Relaxed surfaces of SnCd6Mg14Zn14Se35 (Cm)

Miller indices refer to the conventional cell with roughly a = 13.7 Å, b = 20.6 Å, c = 12.5 Å, beta = 96.2°. A slab's termination, or an adsorbate's site, needn't be the most stable one. Unless it was free, the lattice is the bulk crystal's, which may come from another functional.

A (010) slab (6 Cd, 14 Mg, 35 Se, 1 Sn and 14 Zn atoms), relaxed in r2SCAN:
70
Lattice="12.5864 0 0 1.4878 13.6481 0 0 0 22.8908" pbc="T T F"
Se 7.64 0.515 7.182
Se 0.845 2.505 7.217
Se 6.386 4.432 7.245
Se 11.996 6.355 7.243
Se 5.033 8.322 7.245
Se 10.537 10.185 7.179
Se 3.72 12.205 7.219
Mg 0.34 0.111 7.61
Mg 8.712 11.776 7.732
Mg 5.81 2.073 7.754
Mg 11.514 3.982 7.779
Mg 4.512 5.962 7.796
Mg 10.067 7.83 7.758
Mg 3.156 9.853 7.782
Se 12.366 13.069 8.863
Zn 8.934 0.928 9.196
Zn 11.803 10.673 9.195
Zn 2.004 2.883 9.318
Se 9.6 3.33 9.296
Zn 7.597 4.829 9.314
Se 2.618 5.3 9.328
Zn 13.198 6.789 9.308
Zn 6.227 8.737 9.32
Se 1.241 9.207 9.3
Se 6.879 11.138 9.344
Zn 4.889 12.632 9.303
Se 3.996 1.397 9.361
Se 8.221 7.237 9.36
Se 7.852 0.502 11.445
Cd 5.566 1.867 11.445
Se 0.757 2.43 11.445
Cd 11.064 3.843 11.445
Se 6.384 4.396 11.445
Cd 4.122 5.8 11.445
Se 11.985 6.348 11.445
Cd 9.759 7.814 11.445
Se 4.987 8.317 11.445
Cd 2.719 9.713 11.445
Se 10.697 10.312 11.445
Cd 8.402 11.66 11.445
Se 3.662 12.219 11.445
Sn 13.719 13.481 11.445
Se 3.996 1.397 13.53
Se 8.221 7.237 13.531
Se 6.879 11.138 13.547
Zn 2.004 2.883 13.573
Se 9.6 3.33 13.595
Zn 7.597 4.829 13.577
Se 2.618 5.3 13.562
Zn 13.198 6.789 13.582
Zn 6.227 8.737 13.571
Se 1.241 9.207 13.591
Zn 4.889 12.632 13.588
Zn 8.934 0.928 13.694
Zn 11.803 10.673 13.696
Se 12.366 13.069 14.028
Mg 5.81 2.073 15.137
Mg 11.514 3.982 15.112
Mg 4.512 5.962 15.095
Mg 10.067 7.83 15.132
Mg 3.156 9.853 15.109
Mg 8.712 11.776 15.159
Mg 0.34 0.111 15.281
Se 6.386 4.432 15.646
Se 11.996 6.355 15.647
Se 5.033 8.322 15.646
Se 7.64 0.515 15.709
Se 0.845 2.505 15.673
Se 10.537 10.185 15.712
Se 3.72 12.205 15.672

A (201) slab (12 Cd, 28 Mg, 70 Se, 2 Sn and 28 Zn atoms), relaxed in r2SCAN with the first 60 atoms held:
140
Lattice="18.2239 0 0 6.3881 17.0676 0 0 0 25.2801" pbc="T T F"
Se 15.364 7.739 10.431
Se 12.633 11.676 10.431
Se 1.999 1.386 10.519
Se 17.847 4.63 10.507
Se 10.593 15.092 10.507
Zn 4.265 0.472 10.69
Zn 1.937 3.829 10.69
Mg 17.841 7.193 10.699
Mg 12.991 14.187 10.699
Sn 15.294 10.606 10.784
Se 9.06 1.34 11.298
Se 6.84 4.743 11.349
Se 4.431 8.015 11.298
Se 20.163 11.38 11.292
Se 17.726 14.895 11.292
Mg 11.447 0.389 11.486
Zn 9.103 3.798 11.53
Zn 6.748 7.194 11.53
Mg 4.377 10.585 11.486
Cd 20.22 14.022 11.538
Se 16.149 1.16 12.12
Se 11.696 8.11 12.149
Se 6.747 14.718 12.12
Se 13.906 4.623 12.177
Se 9.204 11.403 12.177
Cd 0.422 0.292 12.347
Zn 13.936 7.082 12.335
Zn 11.517 10.569 12.335
Mg 16.317 3.721 12.355
Mg 9.205 13.978 12.355
Se 5.21 1.013 12.925
Se 2.775 4.524 12.925
Se 18.757 8.04 12.95
Se 14.105 14.749 12.95
Se 16.626 11.529 13.101
Mg 7.662 0.258 13.153
Cd 5.266 3.652 13.172
Mg 2.928 7.085 13.153
Zn 18.847 10.499 13.197
Zn 16.439 13.971 13.197
Se 12.46 1.009 13.745
Se 5.312 11.315 13.745
Se 10.026 4.366 13.761
Se 7.604 7.859 13.761
Se 21.339 14.798 13.805
Zn 14.773 0.191 13.939
Zn 5.357 13.768 13.939
Mg 12.464 3.574 14.005
Cd 10.11 7.011 13.965
Mg 7.716 10.421 14.005
Se 1.58 1.096 14.605
Se 17.37 4.388 14.599
Se 14.862 7.723 14.554
Se 12.442 11.212 14.554
Se 10.198 14.73 14.599
Zn 3.844 0.125 14.793
Zn 1.465 3.556 14.793
Mg 17.314 6.966 14.778
Cd 14.95 10.367 14.799
Mg 12.593 13.774 14.778
Se 9.408 1.647 7.167
Se 7.226 5.011 7.152
Se 4.84 8.234 7.167
Se 20.453 11.569 7.182
Se 18.004 15.1 7.182
Mg 11.465 0.421 7.829
Se 14.226 4.888 7.826
Se 12.069 8.37 7.822
Mg 4.413 10.59 7.829
Se 9.565 11.61 7.826
Se 16.543 1.466 7.911
Cd 20.186 13.998 7.88
Se 7.172 14.98 7.911
Zn 9.09 3.828 7.976
Zn 6.772 7.171 7.976
Cd 0.53 0.367 8.616
Mg 16.412 3.883 8.563
Zn 13.932 7.1 8.615
Zn 11.533 10.56 8.615
Mg 9.389 14.009 8.563
Se 19.109 8.248 8.831
Se 14.423 15.006 8.831
Se 5.552 1.267 8.855
Cd 5.581 3.87 8.941
Se 3.133 4.756 8.855
Se 16.802 11.652 8.854
Mg 7.956 0.476 8.959
Mg 3.234 7.285 8.959
Zn 19.052 10.644 8.99
Zn 16.647 14.112 8.99
Se 12.993 1.327 9.681
Cd 10.581 7.338 9.715
Se 5.797 11.703 9.681
Se 21.794 15.113 9.685
Zn 15.317 0.5 9.757
Mg 12.948 3.886 9.775
Se 10.522 4.706 9.767
Se 8.096 8.205 9.767
Mg 8.178 10.765 9.775
Zn 5.837 14.169 9.757
Se 8.612 0.978 15.47
Se 6.363 4.413 15.514
Se 3.935 7.723 15.47
Se 19.706 11.081 15.467
Se 17.285 14.571 15.467
Zn 8.637 3.444 15.615
Zn 6.253 6.882 15.615
Mg 11.01 0.034 15.679
Mg 3.891 10.299 15.679
Cd 19.782 13.718 15.696
Zn 13.222 6.727 15.872
Zn 10.935 10.025 15.872
Mg 15.664 3.297 15.985
Mg 8.578 13.515 15.985
Se 15.89 0.808 16.183
Se 6.327 14.599 16.183
Se 13.418 4.377 16.372
Se 8.803 11.033 16.372
Se 11.156 7.737 16.493
Cd 4.477 3.105 16.735
Zn 17.936 9.994 16.678
Zn 15.647 13.294 16.678
Sn 0.336 0.233 16.838
Mg 20.313 6.584 16.766
Mg 13.287 16.716 16.766
Se 4.575 0.55 17.108
Se 2.119 4.091 17.108
Se 18.074 7.652 17.133
Se 13.502 14.245 17.133
Se 15.847 10.989 17.251
Zn 22.85 13.429 17.475
Zn 20.586 16.693 17.475
Mg 11.689 2.999 17.63
Cd 9.151 6.346 17.589
Mg 6.906 9.896 17.63
Se 12.093 0.585 17.964
Se 9.397 3.853 17.955
Se 6.902 7.45 17.955
Se 4.787 11.121 17.964
Se 20.813 14.433 18.099

A (11-1) slab (12 Cd, 28 Mg, 70 Se, 2 Sn and 28 Zn atoms), relaxed in r2SCAN with the first 71 atoms held:
140
Lattice="12.4486 0 0 -5.6303 16.216 0 0 0 31.8035" pbc="T T F"
Zn -0.783 9.939 11.544
Mg 5.517 0.882 11.73
Se 0.75 1.281 11.674
Se 1.281 8.59 11.716
Mg 6.204 8.049 12.022
Zn 6.823 15.197 12.228
Se 1.945 15.633 12.232
Se 8.284 6.567 12.375
Cd 0.662 6.142 12.519
Se -3.61 13.82 12.605
Zn 1.323 13.279 12.732
Se 2.838 4.681 12.919
Mg 7.546 4.213 13.027
Se 3.354 11.94 13.017
Mg 8.226 11.415 13.262
Zn 2.086 2.384 13.445
Se 9.631 2.781 13.493
Se -2.095 10.001 13.628
Cd 2.703 9.484 13.766
Se 4.062 0.957 13.866
Zn 8.97 0.445 14.004
Se 4.859 8.004 14.219
Se 5.391 15.305 14.237
Mg 9.616 7.635 14.283
Mg -2.086 14.724 14.463
Zn 4.111 5.708 14.782
Se -0.762 6.195 14.755
Se 0.027 13.304 14.817
Cd 4.777 12.848 15.06
Zn 11.01 3.866 15.243
Se 6.103 4.3 15.16
Se 0.654 2.603 15.422
Se 6.926 11.352 15.487
Mg -0.747 10.972 15.568
Mg 5.5 1.887 15.776
Zn 6.158 9.057 16.046
Se 1.313 9.495 16.027
Se 7.642 0.474 16.087
Sn 0.078 0.022 16.42
Se 8.167 7.669 16.416
Zn 0.663 7.158 16.54
Se -3.238 14.534 16.73
Se 2.703 5.809 16.796
Mg 1.311 14.323 16.789
Mg 7.569 5.253 17.033
Se 9.7 3.821 17.34
Zn -4.184 12.34 17.325
Se 3.363 12.85 17.304
Cd 2.055 3.356 17.547
Se -2.179 10.966 17.711
Zn 2.718 10.504 17.8
Se 4.192 1.842 17.995
Mg 8.893 1.493 18.084
Se 4.758 9.161 18.062
Mg -2.804 8.565 18.306
Se -0.673 7.15 18.616
Zn -2.121 15.736 18.575
Se 10.843 -0.001 18.769
Cd 4.124 6.714 18.835
Se -0.09 14.392 18.955
Zn 4.721 13.83 19.132
Mg -1.412 4.793 19.301
Se 6.262 5.204 19.251
Se 6.811 12.525 19.315
Mg -0.722 11.982 19.555
Zn 5.482 2.915 19.831
Se 0.649 3.331 19.802
Se 1.381 10.522 19.877
Cd 6.18 10.077 20.094
Se 7.485 1.553 20.233
Zn -0.031 1.008 20.381
Se 6.22 2.282 7.011
Se 7.425 9.14 7.157
Sn -2.647 7.857 7.268
Se 0.753 0.296 7.454
Se 1.211 7.676 7.835
Se 1.921 14.68 7.824
Zn 5.977 0.267 8.121
Zn 11.286 1.159 8.234
Se 8.391 5.591 8.439
Mg 6.45 7.216 8.399
Se -3.381 12.681 8.44
Mg 7.214 14.27 8.597
Se 2.689 3.819 8.749
Zn 7.341 3.285 8.761
Zn 1.164 5.615 8.846
Se 3.609 10.786 9.013
Cd 1.666 12.449 9.082
Mg 8.167 10.457 9.227
Mg 2.134 1.457 9.392
Se 9.494 1.881 9.405
Zn 2.588 8.605 9.507
Se -2.282 8.91 9.835
Se -1.449 16.118 9.794
Cd 3.253 15.522 9.894
Se 4.673 7.158 10.17
Zn 9.643 6.543 10.345
Mg -2.165 13.709 10.38
Se 5.471 14.127 10.45
Se -0.741 5.235 10.492
Mg 4.14 4.67 10.613
Zn 4.709 11.729 10.924
Se -0.122 12.267 11.016
Se 6.275 3.251 11.051
Cd 11.108 2.833 11.292
Se 6.759 10.464 11.425
Se 8.19 8.39 20.393
Mg 0.695 8.185 20.481
Se -3.606 15.871 20.564
Mg 1.354 15.326 20.855
Zn 7.531 6.112 21.116
Se 2.701 6.642 21.175
Se 3.341 13.699 21.232
Cd -4.261 13.429 21.414
Se 9.636 4.764 21.458
Zn 1.942 4.243 21.753
Se -1.957 12.187 21.787
Mg 9.011 2.232 22.047
Se 4.218 3.132 22.015
Cd 3.899 0.542 22.084
Mg 2.537 11.353 22.054
Zn 4.575 7.558 22.378
Zn 9.272 8.798 22.416
Se 11.206 0.916 22.532
Se 4.837 9.998 22.46
Se -0.781 8.309 22.62
Mg 5.078 14.659 22.726
Mg -1.007 5.877 22.833
Zn -0.21 13.335 23.053
Se 0.258 15.612 23.183
Se 6.478 6.49 23.292
Cd 6.393 3.903 23.459
Zn 6.818 11.005 23.57
Mg -1.295 10.599 23.73
Se 6.939 13.372 23.748
Se 0.624 4.36 23.9
Mg 11.005 2.919 24.079
Se 1.013 11.625 24.145
Se 8.695 9.808 24.449
Se 8.43 2.635 24.491

A (100) slab (12 Cd, 28 Mg, 70 Se, 2 Sn and 28 Zn atoms), relaxed in r2SCAN with the first 50 atoms held:
140
Lattice="12.5864 0 0 0 20.7699 0 0 0 27.5601" pbc="T T F"
Se 8.585 10.385 11.534
Se 8.328 2.125 11.615
Se 8.398 6.271 11.562
Se 8.398 14.499 11.562
Se 8.328 18.645 11.615
Zn 0.739 2.042 12.051
Mg 0.753 6.13 12.054
Mg 0.753 14.64 12.054
Zn 0.739 18.728 12.051
Sn 0.66 10.385 12.197
Se 12.054 0 12.51
Se 11.957 4.02 12.546
Se 11.957 16.75 12.546
Se 11.682 7.989 12.601
Se 11.682 12.781 12.601
Mg 4.238 4.154 13.026
Zn 4.304 8.272 13.042
Zn 4.304 12.498 13.042
Mg 4.238 16.616 13.026
Cd 4.215 0 13.059
Se 2.723 2.136 13.546
Se 2.879 6.303 13.494
Se 3.158 10.385 13.521
Se 2.879 14.467 13.494
Se 2.723 18.634 13.546
Zn 7.714 2.062 14.014
Mg 7.737 6.196 14.034
Cd 7.707 10.385 14.03
Mg 7.737 14.574 14.034
Zn 7.714 18.708 14.014
Se 6.456 0 14.461
Se 6.349 4.067 14.478
Se 6.349 16.703 14.478
Se 6.259 8.227 14.558
Se 6.259 12.543 14.558
Cd 11.178 0 15.011
Mg 11.218 4.145 14.999
Zn 11.172 8.263 15.001
Zn 11.172 12.507 15.001
Mg 11.218 16.625 14.999
Se 9.97 10.385 15.407
Se 9.689 2.135 15.518
Se 9.831 6.26 15.51
Se 9.831 14.51 15.51
Se 9.689 18.635 15.518
Mg 2.111 6.243 15.941
Mg 2.111 14.527 15.941
Zn 2.125 2.088 15.951
Cd 2.117 10.385 15.961
Zn 2.125 18.682 15.951
Cd 3.532 0 7.204
Se 7.119 10.385 7.417
Se 7.089 6.403 7.572
Se 7.089 14.367 7.572
Se 6.775 2.174 7.681
Se 6.775 18.596 7.681
Cd 8.077 0 7.828
Mg 8.195 4.181 7.831
Mg 8.195 16.589 7.831
Zn 8.333 8.4 7.862
Zn 8.333 12.37 7.862
Se 2.158 10.385 8.027
Se 10.646 0 8.508
Se 10.597 4.045 8.659
Se 10.593 8.428 8.732
Se 10.593 12.342 8.732
Se 10.597 16.725 8.659
Mg 11.765 6.254 8.793
Mg 11.765 14.516 8.793
Zn 11.895 2.012 8.919
Zn 11.895 18.758 8.919
Zn 2.892 8.549 9.353
Cd 12.425 10.385 9.411
Zn 2.892 12.221 9.353
Se 1.579 6.413 9.506
Se 1.579 14.357 9.506
Mg 2.706 4.096 9.619
Mg 2.706 16.674 9.619
Se 1.498 1.929 9.668
Se 1.498 18.841 9.668
Mg 6.32 6.235 10.022
Cd 6.431 10.385 9.99
Mg 6.32 14.535 10.022
Zn 6.297 1.92 10.131
Zn 6.297 18.85 10.131
Se 4.9 0 10.458
Se 5.012 4.085 10.536
Se 5.012 16.685 10.536
Se 4.883 8.299 10.602
Se 4.883 12.471 10.602
Zn 9.758 8.276 11.136
Zn 9.758 12.494 11.136
Cd 9.794 0 11.215
Mg 9.793 4.144 11.241
Mg 9.793 16.626 11.241
Se 0.843 0 16.402
Se 0.779 4.073 16.401
Se 0.618 8.256 16.371
Se 0.618 12.514 16.371
Se 0.779 16.697 16.401
Cd 5.825 0 17.1
Mg 5.767 4.169 17.053
Zn 5.704 8.31 17.092
Zn 5.704 12.46 17.092
Mg 5.767 16.601 17.053
Se 4.167 2.102 17.288
Se 4.274 6.274 17.324
Se 4.374 10.385 17.333
Se 4.274 14.496 17.324
Se 4.167 18.668 17.288
Zn 8.942 2.036 17.966
Zn 8.942 18.734 17.966
Mg 9.063 6.188 18.077
Cd 8.995 10.385 18.086
Mg 9.063 14.582 18.077
Se 7.581 8.224 18.504
Se 7.581 12.546 18.504
Se 7.754 4.036 18.55
Se 7.754 16.734 18.55
Se 7.842 0 18.653
Sn 12.449 0 18.899
Mg 0.017 4.188 18.958
Zn 12.539 8.267 18.983
Zn 12.539 12.503 18.983
Mg 0.017 16.582 18.958
Se 11.368 10.385 19.225
Zn 2.92 2.132 19.325
Se 11.106 2.071 19.323
Zn 2.92 18.638 19.325
Se 11.106 18.699 19.323
Se 11.253 6.266 19.352
Se 11.253 14.504 19.352
Mg 3.04 6.175 19.543
Cd 2.919 10.385 19.542
Mg 3.04 14.595 19.543
Se 2.067 0 20.227
Se 2.118 4.009 20.439
Se 1.936 8.209 20.429
Se 1.936 12.561 20.429
Se 2.118 16.761 20.439
